Relaxed structures from a DFT study of gaseous ZnEt2(AsH3); name: (arsine)diethylzinc

They can include metastable forms and fragments. An ion may have rearranged or come apart. Learned potentials proposed many of the starting structures.

The neutral form of ZnEt2(AsH3) (1 As, 4 C, 13 H and 1 Zn atoms, singlet), relaxed in ωB97X-D3(BJ):
19
pbc="F F F"
Zn -0.695 -0.63 -0.238
C -1.922 1.938 -1.016
C -2.149 0.693 -0.143
H -0.974 2.448 -0.769
H -2.724 2.689 -0.904
H -1.871 1.682 -2.088
H -3.105 0.215 -0.423
H -2.276 1 0.913
C 1.903 -2.077 0.054
C 0.466 -2.2 -0.47
H 2.451 -1.258 -0.443
H 1.929 -1.867 1.138
H 2.495 -2.996 -0.103
H 0.487 -2.452 -1.547
H -0.031 -3.063 0.012
As 1.198 1.161 1.095
H 2.67 1.471 0.926
H 1.343 0.676 2.522
H 0.806 2.57 1.484

The cation of ZnEt2(AsH3) (1 As, 4 C, 13 H and 1 Zn atoms, charge +1, doublet), relaxed in ωB97X-D3(BJ):
19
pbc="F F F"
Zn -0.604 0.686 0.041
C 1.037 -1.569 1.022
C 1.17 -0.088 1.188
H 1.882 -2.059 1.548
H 1.105 -1.881 -0.031
H 0.117 -1.976 1.471
H 0.942 0.35 2.171
H 1.968 0.421 0.635
C 0.942 0.086 -2.4
C -0.062 1.076 -1.809
H 1.882 0.054 -1.826
H 1.209 0.373 -3.43
H 0.539 -0.938 -2.446
H 0.342 2.102 -1.797
H -0.997 1.103 -2.394
As -2.483 0.579 1.684
H -2.932 1.887 2.259
H -2.277 -0.226 2.93
H -3.779 0.019 1.183

The anion of ZnEt2(AsH3) (1 As, 4 C, 13 H and 1 Zn atoms, charge -1, doublet), relaxed in ωB97X-D3(BJ):
19
pbc="F F F"
Zn -0.249 -0.278 -0.286
C -2.143 2.064 -0.541
C -1.87 0.653 -1.078
H -2.308 2.053 0.551
H -3.027 2.558 -0.997
H -1.28 2.732 -0.708
H -1.744 0.692 -2.179
H -2.762 0.013 -0.916
C 1.919 -2.333 0.176
C 0.641 -2.068 -0.632
H 2.682 -1.557 -0.013
H 1.72 -2.301 1.262
H 2.394 -3.313 -0.038
H 0.865 -2.141 -1.716
H -0.095 -2.874 -0.439
As 1.161 1.272 1.215
H 2.413 2.564 1.994
H 1.597 0.315 2.305
H 0.085 1.946 2.04

The neutral form of ZnEt(AsH3) (1 As, 2 C, 8 H and 1 Zn atoms, doublet), relaxed in ωB97X-D3(BJ):
12
pbc="F F F"
Zn 1.547 0.811 0.781
C -0.18 0.002 -1.507
C 1.079 0.807 -1.185
H -0.398 -0.016 -2.582
H -0.089 -1.041 -1.184
H -1.061 0.417 -1.007
H 0.967 1.85 -1.5
H 1.948 0.406 -1.718
As -0.709 -0.421 2.089
H -0.748 -0.144 3.573
H -2.166 -0.84 1.994
H -0.19 -1.832 2.247

The cation of ZnEt(AsH3) (1 As, 2 C, 8 H and 1 Zn atoms, charge +1, singlet), relaxed in ωB97X-D3(BJ):
12
pbc="F F F"
Zn 0.185 0.131 0.606
C 0.009 0.087 -2.306
C 0.798 0.695 -1.14
H 0.411 0.449 -3.255
H 0.073 -1.003 -2.322
H -1.048 0.361 -2.276
H 0.743 1.787 -1.15
H 1.858 0.431 -1.196
As -0.603 -0.593 2.823
H -0.006 0.129 3.985
H -2.069 -0.45 3.068
H -0.352 -2.025 3.163

The anion of ZnEt(AsH3) (1 As, 2 C, 8 H and 1 Zn atoms, charge -1, singlet), relaxed in ωB97X-D3(BJ):
12
pbc="F F F"
Zn 1.259 -1.871 0.338
C -0.606 0.283 1.624
C 0.769 0.196 0.955
H -1.413 0.119 0.897
H -0.722 -0.497 2.389
H -0.823 1.244 2.119
H 0.864 0.964 0.172
H 1.558 0.418 1.692
As -0.621 0.134 -2.219
H -0.843 -0.259 -3.679
H -0.235 -1.275 -1.808
H 0.813 0.544 -2.481
